Relaxed surfaces of Ge4S7SeSn4 (P21)

Miller indices refer to the conventional cell with roughly a = 15.5 Å, b = 4.3 Å, c = 11.0 Å, beta = 90.0°. A slab's termination, or an adsorbate's site, needn't be the most stable one. Unless it was free, the lattice is the bulk crystal's, which may come from another functional.

A (012) slab (24 Ge, 42 S, 6 Se and 24 Sn atoms), relaxed in r2SCAN+rVV10 with the first 32 atoms held:
96
Lattice="14.0655 0 0 0.0019 15.227 0 0 0 23.2814" pbc="T T F"
S 0.955 0.947 10.606
S 0.968 4.759 10.626
S 0.932 8.567 10.598
S 0.927 12.377 10.587
S 11.907 2.852 10.94
S 11.896 6.662 10.937
S 11.861 10.47 10.907
S 11.883 14.281 10.915
Ge 7.743 2.778 11.205
Ge 7.749 6.724 11.212
Ge 7.73 14.277 11.25
Ge 4.27 0.952 11.297
Ge 4.191 4.743 11.313
Ge 4.303 8.505 11.27
Ge 7.729 10.486 11.331
Ge 4.312 12.451 11.274
Sn 10.486 0.957 12.047
Sn 10.471 8.559 12.04
Sn 10.465 12.382 12.029
Sn 10.497 4.754 12.061
Sn 0.145 2.847 12.217
Sn 0.133 6.67 12.213
Sn 0.107 10.475 12.191
Sn 0.124 14.272 12.199
S 6.513 0.936 12.26
Se 6.53 4.747 12.346
S 6.515 8.561 12.286
S 6.515 12.407 12.295
S 3.487 2.822 12.695
S 3.495 6.668 12.693
Se 3.434 10.483 12.689
S 3.522 14.293 12.689
S 3.997 8.538 7.247
S 4.009 12.4 7.242
S 4.021 0.961 7.283
S 4.001 4.752 7.305
S 0.803 10.471 7.324
S 0.824 14.279 7.349
S 0.82 2.853 7.374
S 0.81 6.66 7.369
Ge 6.325 8.458 7.785
Ge 6.342 12.481 7.782
Ge 6.344 0.966 7.866
Ge 6.339 4.744 7.886
Sn 13.537 12.375 8.438
Sn 13.547 0.947 8.467
Sn 13.542 4.755 8.485
Sn 13.536 8.573 8.453
Ge 10.787 10.495 8.64
Ge 10.799 14.252 8.643
Ge 10.826 2.768 8.657
Ge 10.825 6.752 8.652
Sn 3.021 10.474 8.737
Sn 3.028 2.849 8.792
Sn 3.02 6.665 8.781
Sn 3.036 14.276 8.769
S 9.394 0.928 9.174
Se 9.291 4.755 9.159
S 9.39 8.584 9.166
S 9.38 12.385 9.171
Se 6.111 10.476 9.401
S 6.111 14.298 9.449
S 6.09 2.837 9.461
S 6.088 6.652 9.46
S 12.345 0.949 13.975
S 12.357 4.758 13.995
S 12.327 8.572 13.973
S 12.327 12.373 13.965
S 9.07 10.473 14.308
S 9.108 14.28 14.339
S 9.136 2.846 14.401
S 9.127 6.667 14.403
Ge 1.372 0.958 14.695
Ge 4.786 2.786 14.699
Ge 1.345 4.746 14.704
Ge 4.79 6.717 14.707
Ge 1.382 8.524 14.728
Ge 1.38 12.424 14.727
Ge 4.762 14.275 14.73
Ge 4.751 10.488 14.813
Sn 7.512 0.958 14.922
Sn 7.499 8.551 14.934
Sn 7.503 12.393 14.929
Sn 7.564 4.752 15.029
S 3.603 0.934 15.721
Sn 12.059 2.847 15.728
Sn 12.052 6.671 15.725
Sn 11.946 10.476 15.699
Sn 12.06 14.273 15.714
S 3.606 8.553 15.759
S 3.594 12.415 15.767
Se 3.632 4.75 15.862
S 0.647 2.844 16.062
S 0.64 6.636 16.073
S 0.646 14.311 16.074
Se 0.634 10.475 16.225

A (110) slab (24 Ge, 42 S, 6 Se and 24 Sn atoms), relaxed in r2SCAN+rVV10 with the first 49 atoms held:
96
Lattice="10.8862 0 0 0.0024 15.8649 0 0 0 29.1588" pbc="T T F"
Ge 1.376 8.033 11.414
S 4.352 3.938 11.79
S 9.866 11.894 11.775
Ge 9.512 1.895 11.939
Sn 3.965 13.836 11.87
S 1.041 5.762 12.321
S 6.562 13.696 12.315
Sn 6.908 7.73 12.409
Ge 1.326 11.689 12.418
Sn 3.98 1.614 12.94
Ge 9.572 5.535 12.895
S 4.305 7.594 12.858
S 9.844 15.491 12.854
S 6.583 1.487 13.392
S 1.047 9.451 13.408
Ge 1.31 15.279 13.422
Sn 6.926 11.376 13.47
S 9.848 3.32 13.927
S 4.329 11.254 13.921
Sn 3.947 5.266 14.008
Ge 9.581 9.324 14.001
S 1.025 13.063 14.437
Ge 1.316 3.201 14.532
S 6.537 5.142 14.462
Sn 6.955 15.025 14.537
Se 9.798 6.971 15.033
S 4.364 14.898 14.99
Sn 3.936 8.937 15.077
Ge 9.565 12.889 15.089
S 6.527 8.8 15.527
Se 1.091 0.84 15.56
Sn 6.942 2.828 15.615
Ge 1.376 6.783 15.689
S 9.866 10.644 16.049
S 4.352 2.688 16.064
Sn 3.965 12.586 16.144
Ge 9.512 0.645 16.213
S 1.041 4.511 16.596
S 6.562 12.446 16.589
Sn 6.908 6.48 16.683
Ge 1.326 10.439 16.692
S 4.305 6.344 17.132
S 9.844 14.241 17.128
Sn 3.98 0.364 17.214
Ge 9.572 4.285 17.169
S 6.583 0.237 17.666
S 1.047 8.201 17.682
Sn 6.926 10.125 17.745
Ge 1.31 14.029 17.697
Ge 2.016 9.037 7.7
Ge 8.866 2.942 8.166
S 1.208 6.946 8.451
Ge 9.766 6.844 8.642
Ge 2.044 12.798 8.617
S 4.177 8.787 8.724
S 9.665 0.856 8.942
Ge 1.1 0.747 9.159
S 6.711 2.715 9.244
S 1.191 10.642 9.468
S 4.192 12.547 9.619
Ge 9.68 10.602 9.738
S 9.792 4.646 9.806
Sn 3.933 6.614 10.098
Ge 1.261 4.474 10.245
S 6.511 6.454 10.173
S 1.097 14.38 10.301
Sn 6.945 0.527 10.61
S 4.368 0.308 10.731
Se 9.792 8.278 10.832
Ge 9.619 14.154 10.779
Sn 3.972 10.247 10.895
S 6.557 10.062 11.261
Se 1.068 2.115 11.363
Sn 6.949 4.193 11.38
S 9.876 2.041 18.189
Ge 9.578 7.909 18.197
S 4.345 9.98 18.241
Sn 3.897 3.993 18.29
Ge 1.334 1.644 18.404
S 6.564 3.845 18.725
S 0.978 11.781 18.692
Sn 7.008 13.769 18.81
Ge 9.501 11.359 18.941
S 4.357 13.615 19.249
Se 9.971 5.638 19.319
Sn 3.935 7.659 19.311
S 6.603 7.55 19.716
Se 0.933 15.462 19.762
Sn 6.735 1.517 19.931
S 9.88 9.389 20.135
S 4.207 1.538 20.205
Sn 4.195 11.324 20.485
Sn 7.564 5.301 20.603
S 6.737 11.31 20.719
Sn 3.377 15.196 21.086
Sn 7.649 9.115 21.544
